Relaxed structures from a DFT study of C on O's site in SiO2 (P3221)

They can include metastable forms and reference structures, such as a clean host or a free molecule. Learned potentials proposed many of the starting structures, and made any amorphous part.

A periodic cell (CO95Si48, net moment 2 μB), relaxed in HSE06:
144
Lattice="-12.4556 4.3147 0 -2.4911 -12.9442 0 7.4733 4.3147 10.9336" pbc="T T T"
Si -8.677 -6.372 0.028
Si -11.157 -2.079 0.004
Si -1.17 -2.053 0.012
Si -6.187 -2.04 0.028
O -4.72 -10.413 0.672
O -7.238 -6.124 0.704
O -2.271 -6.11 0.714
O -12.206 -6.031 0.661
O -9.733 -1.829 0.71
O -4.758 -1.774 0.718
O -12.215 2.527 0.743
O -7.225 2.513 0.703
O -2.231 -11.1 1.107
O -4.754 -6.867 1.099
O -12.234 -2.515 1.122
O -7.242 -2.537 1.144
O -2.262 -2.503 1.109
O -9.718 1.798 1.115
O -4.711 1.803 1.104
O -9.734 -6.756 1.18
Si -3.664 -10.867 1.804
Si -6.169 -6.592 1.818
Si -1.198 -6.56 1.832
Si -11.188 -6.508 1.816
Si -8.671 -2.272 1.837
Si -3.681 -2.24 1.821
Si -6.14 2.036 1.8
Si -11.131 2.053 1.842
O -6.577 0.624 2.443
O -11.716 -7.883 2.458
O -6.66 -7.95 2.533
O -4.16 -3.605 2.528
O -11.612 0.68 2.534
O -1.659 0.71 2.506
O -1.672 -7.918 2.554
O -9.163 -3.619 2.572
O -3.552 -9.716 2.927
O -6.016 -5.429 2.925
O -1.064 -5.39 2.936
O -8.532 -1.089 2.924
O -3.543 -1.079 2.93
O -6.017 3.171 2.945
O -11.087 -5.378 2.96
O 1.477 -1.128 2.98
Si -5.088 -4.321 3.635
Si -0.115 -4.3 3.647
Si -7.534 -0.008 3.576
Si -2.603 0.027 3.624
Si -10.049 4.33 3.631
Si -7.591 -8.65 3.651
Si -2.608 -8.634 3.656
Si -10.115 -4.311 3.676
O -8.4 1.183 4.213
O -8.536 -7.546 4.346
O -6.038 -3.235 4.349
O -1.029 -3.17 4.337
O -3.538 1.134 4.327
O -3.547 -7.544 4.377
O -11.041 -3.206 4.39
O 1.458 1.064 4.399
O -4.146 -5.013 4.745
O -6.642 -0.704 4.723
O -8.985 3.698 4.667
O -1.676 -9.355 4.757
O -9.195 -5.041 4.781
O 0.791 -5.001 4.781
O -1.687 -0.665 4.753
O -4.165 3.628 4.786
Si -6.184 -2.065 5.449
Si -8.478 2.324 5.351
Si -8.688 -6.404 5.475
Si -3.684 -6.372 5.474
Si 1.276 -6.357 5.496
Si -1.216 -2.03 5.462
Si 1.314 2.245 5.488
Si -3.637 2.269 5.469
O -7.041 2.57 6.046
O -2.195 2.533 6.135
O -7.27 -6.118 6.186
O -2.267 -6.115 6.193
O -9.754 -1.767 6.189
O -4.78 -1.789 6.18
O 0.157 -1.725 6.238
O 2.735 2.534 6.187
O -2.302 -2.535 6.539
O -4.767 -6.81 6.583
O 0.221 -6.811 6.627
O -7.267 -2.517 6.552
C 2.774 -2.497 6.587
O -4.64 1.783 6.641
O 0.262 1.792 6.624
O -7.254 6.051 6.592
Si -6.187 -6.561 7.296
Si -1.216 -6.593 7.318
Si -3.703 -2.265 7.279
Si -8.674 -2.249 7.283
Si 3.785 2.028 7.303
Si -6.099 2.073 7.261
Si -1.179 2.054 7.294
Si 1.183 -2.234 7.377
O -6.678 0.726 7.93
O -1.688 -7.981 7.986
O 3.306 -7.933 7.984
O -4.176 -3.633 7.984
O 0.648 -3.607 8.021
O -1.698 0.694 7.98
O 3.252 0.67 7.992
O -4.152 5.013 8.007
O -6.057 -5.406 8.416
O 3.932 -5.403 8.392
O -3.549 -1.118 8.4
O -6.022 3.217 8.396
O -1.076 3.196 8.429
O 3.957 3.176 8.424
O -1.129 -5.474 8.478
O 1.333 -1.094 8.515
Si 2.395 -8.644 9.108
Si -5.104 -4.311 9.115
Si -7.586 0.03 9.072
Si -2.612 -0.014 9.104
Si 2.332 0.005 9.143
Si -5.083 4.311 9.118
Si -0.136 4.305 9.122
Si -0.203 -4.35 9.163
O 1.452 -7.546 9.812
O -6.027 -3.193 9.815
O 3.936 -3.184 9.786
O -3.555 1.069 9.832
O 1.424 1.134 9.836
O -6.013 5.407 9.842
O -1.063 5.431 9.804
O -1.141 -3.283 9.916
O -4.166 -5.001 10.231
O 0.821 -5.019 10.211
O -6.642 -0.66 10.182
O -1.657 -0.714 10.2
O 3.289 -0.682 10.246
O -4.148 3.6 10.222
O 5.841 3.623 10.218
O 0.784 3.635 10.264
Si 1.327 -6.375 10.913
Si 3.786 -2.055 10.929
Si -6.159 -2.014 10.907
Si -1.18 6.579 10.931

A periodic cell (CO95Si48, charge -1, net moment 1 μB), relaxed in HSE06:
144
Lattice="-12.4556 4.3147 0 -2.4911 -12.9442 0 7.4733 4.3147 10.9336" pbc="T T T"
Si -8.68 -6.378 0.033
Si -3.682 -6.366 0.006
Si -11.159 -2.072 0
Si -6.19 -2.065 0.019
Si -1.175 -2.053 0.01
O -4.755 -10.405 0.692
O -12.222 -6.059 0.682
O -7.24 -6.127 0.711
O -2.273 -6.07 0.737
O -9.744 -1.799 0.718
O -4.774 -1.782 0.732
O -7.249 2.516 0.71
O -12.229 2.532 0.752
O -2.259 -11.099 1.075
O -4.746 -6.836 1.128
O -12.238 -2.509 1.115
O -7.261 -2.542 1.129
O -2.273 -2.51 1.098
O -9.742 1.786 1.088
O -4.746 1.793 1.066
O -9.738 -6.737 1.193
Si -3.678 -10.865 1.797
Si -6.17 -6.578 1.828
Si -1.197 -6.55 1.835
Si -11.195 -6.521 1.835
Si -8.679 -2.256 1.841
Si -3.683 -2.243 1.824
Si -6.156 2.039 1.8
Si -11.136 2.057 1.846
O -11.687 -7.896 2.494
O -1.672 -7.918 2.543
O -4.154 -3.61 2.534
O 0.835 -3.632 2.532
O -6.599 0.645 2.469
O -1.662 0.714 2.51
O -6.646 -7.934 2.552
O -9.185 -3.604 2.566
O -3.547 -9.715 2.921
O -6.036 -5.407 2.933
O -8.524 -1.087 2.933
O -3.531 -1.084 2.931
O -6.001 3.19 2.917
O -11.103 -5.371 2.964
O -1.049 -5.402 2.956
O 1.489 -1.121 2.97
Si -2.599 -8.638 3.649
Si -5.092 -4.313 3.641
Si -7.566 0.024 3.611
Si -2.589 0.017 3.636
Si -7.586 -8.649 3.654
Si -10.127 -4.306 3.675
Si -0.108 -4.297 3.66
Si -10.018 4.299 3.671
O -8.455 1.182 4.242
O -8.531 -7.545 4.35
O -1.041 -3.184 4.344
O -3.532 1.116 4.344
O -3.534 -7.546 4.375
O -11.051 -3.209 4.402
O -6.027 -3.217 4.352
O 1.468 1.061 4.394
O -1.667 -9.36 4.746
O -4.152 -5.019 4.746
O -6.642 -0.69 4.73
O -8.986 3.666 4.71
O -9.192 -5.04 4.765
O 0.809 -5.001 4.781
O -1.66 -0.674 4.75
O -4.154 3.619 4.776
Si -8.688 -6.399 5.47
Si -3.681 -6.375 5.472
Si 1.285 -6.352 5.506
Si -6.175 -2.044 5.453
Si -1.161 -2.03 5.477
Si 1.323 2.236 5.48
Si -8.562 2.265 5.481
Si -3.642 2.261 5.477
O -7.011 2.563 5.984
O -2.19 2.531 6.127
O -7.266 -6.111 6.175
O -2.27 -6.113 6.2
O -9.741 -1.796 6.192
O -4.761 -1.78 6.173
O 0.229 -1.751 6.196
O 2.74 2.539 6.185
O -2.275 -2.512 6.548
O -4.768 -6.822 6.574
O 0.22 -6.796 6.634
O -7.249 -2.516 6.556
O 0.266 1.799 6.619
O -7.248 6.072 6.597
O -4.632 1.8 6.658
C 2.951 -2.662 6.815
Si -6.127 2.079 7.231
Si -6.188 -6.56 7.286
Si -1.217 -6.586 7.328
Si -8.657 -2.251 7.29
Si -3.682 -2.255 7.272
Si 1.324 -2.283 7.317
Si 3.785 2.031 7.305
Si -1.175 2.051 7.286
O -1.686 -7.987 7.976
O -9.129 -3.635 7.976
O -4.165 -3.625 7.972
O 0.56 -3.58 7.975
O -6.622 0.725 7.956
O -1.695 0.694 7.976
O 3.259 0.684 8.002
O -4.157 5.021 8.001
O -6.049 -5.398 8.396
O 3.959 -5.445 8.428
O -3.545 -1.116 8.405
O -6.046 3.237 8.368
O -1.077 3.194 8.422
O 3.953 3.188 8.42
O -1.146 -5.487 8.501
O 1.322 -1.099 8.473
Si 2.4 -8.639 9.1
Si -5.096 -4.306 9.1
Si -0.212 -4.329 9.139
Si -7.586 0.043 9.052
Si -2.601 -0.017 9.104
Si 2.323 -0.032 9.114
Si -5.1 4.308 9.099
Si -0.129 4.295 9.114
O 1.463 -7.531 9.796
O -6.021 -3.2 9.81
O -3.534 1.067 9.843
O 1.43 1.105 9.84
O -6.01 5.414 9.837
O -1.053 5.419 9.801
O -1.161 -3.304 9.947
O 3.962 -3.226 9.865
O -4.164 -5.011 10.211
O 0.821 -5.006 10.187
O -6.617 -0.661 10.158
O -1.648 -0.719 10.199
O 3.29 -0.699 10.229
O -4.161 3.593 10.199
O 0.793 3.614 10.247
O 5.832 3.624 10.221
Si 1.309 -6.361 10.897
Si -6.166 -2.01 10.893
Si -1.19 6.572 10.922

A periodic cell (CO95Si48, charge -2), relaxed in HSE06:
144
Lattice="-12.4556 4.3147 0 -2.4911 -12.9442 0 7.4733 4.3147 10.9336" pbc="T T T"
Si -13.639 -6.219 0.015
Si -6.222 -2.031 0.041
Si -8.685 -6.413 0.081
O -2.296 -6.162 0.582
O -4.751 -10.459 0.721
O -12.147 -6.358 0.723
O -7.217 -6.139 0.694
O -9.774 -1.765 0.723
O -12.255 2.528 0.713
O -7.261 2.546 0.699
O -4.814 -1.754 0.774
O -2.217 -11.25 1.117
O -4.732 -6.841 1.137
O -12.238 -2.516 1.114
O -7.302 -2.531 1.134
O -2.306 -2.489 1.063
O -9.756 1.817 1.075
O -4.763 1.767 1.077
O -9.645 -6.841 1.296
Si -1.25 -6.585 1.727
Si -3.619 -10.911 1.787
Si -6.156 -6.587 1.825
Si -8.722 -2.245 1.847
Si -3.697 -2.242 1.83
Si -6.176 2.047 1.79
Si -11.165 2.072 1.812
Si -11.14 -6.678 1.891
O -4.169 -3.617 2.521
O 0.822 -3.621 2.499
O -6.649 0.66 2.455
O -1.656 0.689 2.53
O -6.638 -7.94 2.555
O -1.7 -7.867 2.581
O -9.238 -3.597 2.559
O -11.531 -8.033 2.676
O -1.133 -5.347 2.784
O -3.525 -9.745 2.914
O -6.041 -5.415 2.936
O -8.547 -1.086 2.949
O 1.425 -1.1 2.933
O -6.001 3.191 2.912
O -11.08 -5.472 2.969
O -3.5 -1.124 2.972
Si -2.62 -8.637 3.641
Si -5.093 -4.32 3.639
Si -0.155 -4.338 3.566
Si -7.583 0.028 3.617
Si -7.567 -8.669 3.656
Si -10.15 -4.365 3.653
Si -2.54 -0.024 3.661
Si -10.085 4.261 3.719
O -1.042 -3.237 4.336
O 1.422 1.097 4.349
O -8.463 1.182 4.271
O -8.491 -7.571 4.385
O -3.584 -7.578 4.395
O -11.152 -3.336 4.376
O -6.023 -3.228 4.366
O -3.491 1.047 4.399
O 0.751 -5.115 4.648
O -9.166 -5.052 4.737
O -4.133 -5.026 4.727
O -6.618 -0.689 4.702
O -4.121 3.568 4.749
O -1.682 -9.33 4.761
O -1.575 -0.714 4.753
O -9.28 3.554 4.9
Si 1.257 -6.427 5.42
Si -8.671 -6.398 5.473
Si -3.68 -6.382 5.469
Si -1.091 -2.082 5.472
Si -6.152 -2.034 5.454
Si -3.634 2.222 5.491
Si 1.31 2.254 5.46
Si -8.587 2.224 5.552
O -7.021 2.652 5.883
O -9.72 -1.907 5.999
O 0.35 -1.864 6.139
O -4.711 -1.795 6.137
O 2.74 2.527 6.149
O -7.262 -6.092 6.194
O -2.253 -6.136 6.177
O -2.208 2.497 6.192
O -4.758 -6.773 6.597
O 0.243 -6.786 6.627
O -7.233 -2.459 6.564
O -2.207 -2.51 6.566
O -4.674 1.782 6.636
O 0.273 1.812 6.618
O -7.25 6.082 6.586
C 3.04 -2.72 6.963
Si -8.687 -2.187 7.216
Si -6.165 2.15 7.159
Si -1.195 -6.575 7.316
Si -6.172 -6.495 7.315
Si -3.64 -2.244 7.261
Si -1.151 2.05 7.325
Si 3.784 2.062 7.289
Si 1.386 -2.286 7.36
O -6.864 0.874 7.824
O -1.658 -7.961 8.002
O 3.332 -7.857 7.983
O -4.128 -3.596 7.984
O 3.259 0.747 8.039
O 0.628 -3.542 8.086
O -1.601 0.692 8.059
O -4.112 5.088 8.052
O 3.752 -5.262 8.212
Si 3.99 -3.636 8.169
O -6.031 3.324 8.27
O -6.052 -5.311 8.391
O -3.498 -1.075 8.355
O 1.284 -1.018 8.428
O -1.054 3.227 8.427
O 3.956 3.264 8.353
O -1.117 -5.453 8.467
Si 2.4 -8.583 9.073
Si -5.125 -4.195 9.12
Si -2.581 -0.017 9.134
Si 2.295 0.017 9.12
Si -5.104 4.342 9.082
Si -0.127 4.339 9.129
Si -0.204 -4.325 9.182
O 3.654 -3.164 9.695
O 1.437 -7.515 9.794
O -6.045 -3.074 9.762
O -3.501 1.101 9.821
O 1.399 1.166 9.833
O -6.047 5.428 9.809
O -1.06 5.478 9.781
O -1.186 -3.314 9.961
O -4.201 -4.954 10.222
O -4.207 3.594 10.193
O 5.812 3.639 10.184
O 0.794 -5.012 10.251
O -1.71 -0.755 10.277
O 3.219 -0.652 10.265
O 0.765 3.664 10.291
O -6.555 -0.48 10.552
Si 1.315 -6.374 10.93
Si 3.723 -2.083 10.853
Si -3.711 2.246 10.924
Si 6.268 2.279 10.91
Si -1.211 6.629 10.909

A periodic cell (CO95Si48, net moment 2 μB), relaxed in DD-r2SCAN (41.7% exact exchange):
144
Lattice="-12.2604 4.2471 0 -2.4521 -12.7414 0 7.3562 4.2471 10.7833" pbc="T T T"
Si -8.532 -6.25 0.029
Si -10.969 -2.022 0.003
Si -6.076 -1.993 0.023
Si -1.139 -1.999 0.01
O -4.6 -10.244 0.623
O -11.966 -5.951 0.623
O -7.077 -6.034 0.652
O -2.184 -6.011 0.665
O -9.532 -1.796 0.661
O -4.634 -1.754 0.663
O -11.975 2.489 0.693
O -7.063 2.466 0.655
O -2.152 -10.932 1.127
O -4.63 -6.76 1.123
O -11.992 -2.484 1.143
O -2.176 -2.474 1.131
O -9.519 1.761 1.131
O -4.586 1.765 1.125
O -9.531 -6.656 1.208
O -7.082 -2.498 1.163
Si -3.597 -10.722 1.776
Si -6.06 -6.514 1.791
Si -1.164 -6.485 1.804
Si -10.995 -6.439 1.797
Si -8.523 -2.258 1.811
Si -3.609 -2.236 1.792
Si -10.942 1.995 1.814
Si -6.026 1.974 1.774
O -11.537 -7.813 2.396
O -6.486 0.565 2.376
O -1.661 0.654 2.429
O -6.577 -7.87 2.46
O -1.67 -7.844 2.472
O -9.045 -3.603 2.498
O -4.117 -3.6 2.451
O -11.455 0.628 2.462
O -3.523 -9.61 2.924
O -5.953 -5.385 2.921
O -1.068 -5.356 2.935
O -8.421 -1.11 2.921
O -3.514 -1.11 2.924
O -5.944 3.076 2.936
O -10.94 -5.339 2.957
O 1.435 -1.153 2.972
Si -7.439 -0.008 3.527
Si -7.495 -8.521 3.6
Si -2.594 -8.501 3.602
Si -5.039 -4.255 3.582
Si -9.983 -4.248 3.626
Si -0.138 -4.238 3.597
Si -2.59 0.019 3.571
Si -9.915 4.256 3.585
O -8.283 1.212 4.106
O -5.971 -3.138 4.243
O -1.044 -3.093 4.242
O -3.509 1.144 4.233
O -8.427 -7.4 4.254
O -3.516 -7.382 4.27
O -10.894 -3.122 4.296
O 1.407 1.091 4.291
O -1.673 -9.163 4.731
O -9.068 -4.928 4.749
O -4.11 -4.891 4.72
O -6.564 -0.647 4.703
O -1.678 -0.62 4.718
O -8.879 3.674 4.659
O 0.764 -4.882 4.751
O -4.113 3.604 4.75
Si -8.329 2.303 5.278
Si -8.536 -6.287 5.399
Si -3.612 -6.249 5.395
Si 1.273 -6.238 5.422
Si -6.069 -2.009 5.373
Si -1.177 -1.98 5.384
Si -3.567 2.248 5.391
Si 1.305 2.231 5.409
O -6.883 2.53 5.931
O -4.646 -1.763 6.048
O -2.116 2.485 6.015
O -7.105 -6.025 6.061
O -2.181 -6.018 6.066
O -9.548 -1.746 6.065
O 0.221 -1.706 6.099
O 2.739 2.49 6.063
O -4.64 -6.712 6.529
O -7.095 -2.483 6.504
O -2.206 -2.491 6.498
C 2.791 -2.507 6.541
O -7.092 5.953 6.539
O 0.267 -6.703 6.576
O -4.524 1.751 6.579
O 0.304 1.757 6.565
Si -6.072 -6.486 7.194
Si -1.184 -6.513 7.215
Si -3.627 -2.252 7.179
Si -8.517 -2.241 7.184
Si -5.989 2.016 7.16
Si -1.146 1.992 7.191
Si 3.738 1.973 7.202
Si 1.181 -2.235 7.27
O -1.684 -7.899 7.834
O 3.24 -7.856 7.838
O -4.131 -3.618 7.835
O -1.687 0.633 7.832
O 3.18 0.62 7.849
O -6.589 0.672 7.787
O 0.602 -3.595 7.87
O -4.105 4.887 7.856
O -5.982 -5.366 8.335
O 3.852 -5.361 8.314
O -3.523 -1.139 8.323
O -5.951 3.125 8.315
O -1.083 3.102 8.344
O 3.867 3.091 8.342
O -1.143 -5.433 8.398
O 1.291 -1.121 8.42
Si -7.485 0.025 8.949
Si 2.33 -8.508 8.982
Si -0.238 -4.283 9.037
Si -5.045 -4.248 8.987
Si -2.598 -0.013 8.978
Si 2.267 -0.002 9.013
Si -5.03 4.243 8.991
Si -0.158 4.231 8.99
O 1.405 -7.38 9.631
O -5.955 -3.112 9.644
O 3.853 -3.104 9.62
O -1.068 5.376 9.63
O -1.161 -3.189 9.738
O -3.524 1.1 9.652
O 1.369 1.143 9.663
O -5.944 5.368 9.66
O -4.114 -4.888 10.121
O 0.775 -4.897 10.112
O -1.659 -0.657 10.104
O -6.549 -0.613 10.079
O 3.215 -0.639 10.136
O -4.11 3.59 10.124
O 0.756 3.611 10.149
O 5.718 3.609 10.12
Si 1.318 -6.25 10.76
Si -6.046 -1.968 10.759
Si 3.742 -2.004 10.778
Si -1.146 6.49 10.777

A periodic cell (CO95Si48, charge -1, net moment 1 μB), relaxed in DD-r2SCAN (41.7% exact exchange):
144
Lattice="-12.2604 4.2471 0 -2.4521 -12.7414 0 7.3562 4.2471 10.7833" pbc="T T T"
Si -8.528 -6.253 0.032
Si -3.605 -6.244 0.013
Si -10.969 -2.015 0.001
Si -6.077 -2.019 0.014
Si -1.14 -1.998 0.014
O -4.625 -10.238 0.641
O -11.977 -5.974 0.638
O -7.076 -6.031 0.66
O -2.182 -5.968 0.693
O -9.538 -1.77 0.668
O -4.644 -1.765 0.672
O -11.983 2.493 0.706
O -7.079 2.469 0.658
O -2.171 -10.934 1.109
O -11.991 -2.474 1.143
O -2.182 -2.479 1.128
O -9.534 1.751 1.112
O -4.612 1.761 1.092
O -4.619 -6.725 1.159
O -9.53 -6.639 1.216
O -7.095 -2.503 1.153
Si -3.606 -10.72 1.775
Si -6.059 -6.497 1.804
Si -1.16 -6.472 1.813
Si -10.998 -6.449 1.81
Si -8.526 -2.242 1.816
Si -3.61 -2.239 1.796
Si -10.941 1.999 1.823
Si -6.038 1.978 1.774
O -11.51 -7.824 2.424
O -6.506 0.586 2.399
O -1.664 0.659 2.44
O -6.565 -7.854 2.475
O -1.666 -7.839 2.467
O -9.062 -3.587 2.495
O -4.112 -3.602 2.46
O -11.458 0.63 2.464
O -3.516 -9.606 2.922
O -5.972 -5.363 2.933
O -8.413 -1.105 2.93
O -3.505 -1.112 2.926
O -5.93 3.095 2.913
O -1.051 -5.363 2.961
O -10.948 -5.333 2.959
O 1.451 -1.148 2.971
Si -7.492 -8.517 3.603
Si -2.583 -8.503 3.599
Si -9.992 -4.241 3.625
Si -5.041 -4.246 3.591
Si -0.126 -4.234 3.614
Si -7.467 0.026 3.56
Si -2.58 0.012 3.586
Si -9.878 4.23 3.623
O -8.332 1.215 4.133
O -5.958 -3.12 4.25
O -3.508 1.131 4.25
O -8.421 -7.394 4.256
O -3.501 -7.384 4.275
O -10.905 -3.124 4.305
O -1.046 -3.1 4.253
O 1.427 1.086 4.291
O -1.66 -9.17 4.721
O -9.065 -4.923 4.737
O -4.114 -4.897 4.723
O -6.563 -0.633 4.708
O -1.66 -0.628 4.722
O -4.102 3.603 4.742
O -8.863 3.653 4.693
O 0.784 -4.882 4.756
Si -8.535 -6.279 5.396
Si -3.607 -6.251 5.399
Si 1.283 -6.235 5.433
Si -6.062 -1.987 5.379
Si -1.131 -1.98 5.404
Si -8.41 2.245 5.402
Si -3.573 2.246 5.4
Si 1.317 2.223 5.404
O -6.867 2.52 5.888
O -4.632 -1.749 6.047
O -2.112 2.485 6.007
O -7.1 -6.016 6.052
O -2.183 -6.013 6.077
O -9.534 -1.783 6.068
O 0.272 -1.721 6.077
O 2.744 2.498 6.068
O -4.64 -6.72 6.526
O -7.077 -2.482 6.509
O -2.19 -2.478 6.503
O -7.084 5.974 6.545
O 0.266 -6.694 6.582
O -4.521 1.775 6.596
O 0.307 1.763 6.559
C 2.939 -2.66 6.726
Si -6.018 2.019 7.139
Si -6.074 -6.485 7.187
Si -1.181 -6.506 7.226
Si 1.316 -2.283 7.21
Si -8.5 -2.243 7.194
Si -3.612 -2.243 7.175
Si -1.143 1.99 7.182
Si 3.742 1.976 7.208
O -1.68 -7.901 7.829
O -8.995 -3.624 7.838
O -4.127 -3.61 7.826
O 0.532 -3.574 7.82
O -1.687 0.636 7.828
O -6.516 0.663 7.825
O 3.19 0.632 7.86
O -4.112 4.893 7.851
O -5.978 -5.362 8.323
O 3.879 -5.4 8.349
O -3.514 -1.14 8.33
O -5.977 3.144 8.294
O -1.082 3.101 8.335
O 3.87 3.101 8.343
O -1.15 -5.442 8.418
O 1.295 -1.137 8.384
Si -7.487 0.038 8.931
Si 2.341 -8.503 8.979
Si -0.236 -4.261 9.01
Si -5.04 -4.244 8.977
Si -2.588 -0.015 8.98
Si 2.264 -0.039 8.989
Si -5.046 4.24 8.975
Si -0.15 4.223 8.985
O 1.418 -7.368 9.619
O -5.952 -3.12 9.644
O -1.06 5.364 9.629
O 3.881 -3.139 9.701
O -3.506 1.097 9.665
O 1.374 1.112 9.665
O -5.939 5.376 9.659
O -1.171 -3.203 9.761
O -4.112 -4.897 10.105
O 0.782 -4.883 10.088
O -1.647 -0.658 10.103
O -6.536 -0.617 10.064
O 3.219 -0.649 10.128
O -4.121 3.583 10.105
O 0.764 3.589 10.134
O 5.715 3.611 10.13
Si 1.307 -6.236 10.746
Si -6.054 -1.965 10.75
Si -1.151 6.484 10.77

A periodic cell (CO95Si48, charge -2), relaxed in DD-r2SCAN (41.7% exact exchange):
144
Lattice="-12.2604 4.2471 0 -2.4521 -12.7414 0 7.3562 4.2471 10.7833" pbc="T T T"
Si -13.404 -6.075 0.001
Si -6.105 -1.986 0.025
Si -8.536 -6.277 0.064
O -2.214 -6.053 0.545
O -7.062 -6.039 0.639
O -7.094 2.517 0.64
O -4.626 -10.275 0.662
O -11.904 -6.21 0.653
O -9.568 -1.739 0.661
O -4.678 -1.73 0.698
O -12.003 2.5 0.66
O -2.128 -11.044 1.121
O -11.996 -2.478 1.124
O -7.132 -2.485 1.15
O -2.206 -2.456 1.086
O -4.635 1.748 1.086
O -9.547 1.792 1.091
O -4.613 -6.741 1.15
O -9.454 -6.732 1.287
Si -1.211 -6.512 1.698
Si -3.546 -10.749 1.751
Si -10.952 -6.583 1.841
Si -6.048 -6.503 1.789
Si -8.567 -2.226 1.81
Si -3.619 -2.227 1.789
Si -10.968 2.018 1.783
Si -6.061 1.999 1.753
O -4.12 -3.596 2.436
O -11.466 0.639 2.414
O -6.557 0.612 2.369
O -1.643 0.64 2.435
O -6.561 -7.849 2.477
O -1.686 -7.795 2.509
O -9.107 -3.574 2.482
O -11.389 -7.943 2.561
O -1.13 -5.312 2.784
O -3.494 -9.632 2.912
O -5.97 -5.362 2.917
O -8.439 -1.093 2.927
O -3.473 -1.133 2.945
O 1.385 -1.132 2.937
O -5.931 3.104 2.902
O -10.922 -5.426 2.954
Si -0.171 -4.268 3.511
Si -7.487 0.039 3.548
Si -7.479 -8.526 3.601
Si -2.602 -8.503 3.594
Si -10.016 -4.29 3.594
Si -5.035 -4.246 3.574
Si -2.528 -0.012 3.587
Si -9.938 4.197 3.657
O -8.343 1.224 4.146
O -5.947 -3.124 4.249
O -1.047 -3.136 4.22
O -8.394 -7.41 4.284
O -3.55 -7.418 4.301
O -11.008 -3.236 4.263
O -3.463 1.088 4.271
O 1.393 1.115 4.253
O 0.725 -4.979 4.628
O -1.674 -9.147 4.733
O -9.05 -4.925 4.707
O -4.089 -4.899 4.688
O -1.583 -0.652 4.709
O -6.545 -0.626 4.665
O -4.077 3.568 4.718
O -9.107 3.559 4.846
Si 1.251 -6.301 5.339
Si -8.522 -6.268 5.394
Si -3.604 -6.249 5.39
Si -6.044 -1.972 5.364
Si -1.073 -2.02 5.377
Si -3.561 2.217 5.398
Si 1.312 2.238 5.384
Si -8.434 2.212 5.454
O -6.873 2.592 5.792
O -9.522 -1.891 5.872
O -2.163 -6.025 6.045
O 0.37 -1.817 6.01
O -4.598 -1.748 6.01
O -2.119 2.458 6.048
O 2.751 2.492 6.031
O -7.093 -5.986 6.056
O -4.627 -6.647 6.55
O -2.14 -2.474 6.489
O -7.073 -2.431 6.492
O -7.081 5.998 6.539
O 0.288 -6.682 6.564
O -4.549 1.755 6.564
O 0.323 1.777 6.558
C 3.011 -2.696 6.844
Si -8.533 -2.188 7.105
Si -6.042 2.084 7.066
Si -1.16 -6.489 7.207
Si -6.061 -6.403 7.209
Si 1.365 -2.274 7.23
Si -3.576 -2.227 7.15
Si -1.117 1.996 7.209
Si 3.742 2.011 7.193
O -6.736 0.803 7.694
O -1.657 -7.871 7.842
O -4.098 -3.577 7.823
O -8.99 -3.542 7.832
O 0.595 -3.537 7.902
O -1.6 0.64 7.893
O 3.191 0.695 7.89
O -4.066 4.971 7.888
O 3.674 -5.22 8.112
Si 3.938 -3.612 8.052
O -5.957 3.23 8.191
O -5.997 -5.256 8.314
O -3.464 -1.103 8.276
O 1.247 -1.053 8.325
O -1.066 3.141 8.329
O 3.867 3.176 8.286
O -1.123 -5.406 8.381
Si 2.339 -8.442 8.949
Si -0.228 -4.248 9.038
Si -5.072 -4.122 8.987
Si -2.567 -0.009 8.998
Si 2.239 0.001 8.985
Si -5.045 4.282 8.95
Si -0.149 4.269 8.989
O 3.594 -3.111 9.55
O 1.398 -7.335 9.606
O -5.964 -2.972 9.591
O -3.473 1.136 9.627
O -5.968 5.401 9.623
O -1.062 5.423 9.608
O 1.352 1.161 9.662
O -1.192 -3.198 9.758
O 0.756 -4.875 10.139
O -4.153 -4.836 10.103
O 3.157 -0.633 10.137
O -4.16 3.592 10.09
O 5.694 3.637 10.093
O -1.7 -0.679 10.168
O 0.741 3.633 10.157
O -6.455 -0.409 10.428
Si 3.688 -2.048 10.705
Si -1.173 6.549 10.749
Si 1.312 -6.233 10.766
Si -3.639 2.239 10.763
Si 6.193 2.275 10.757
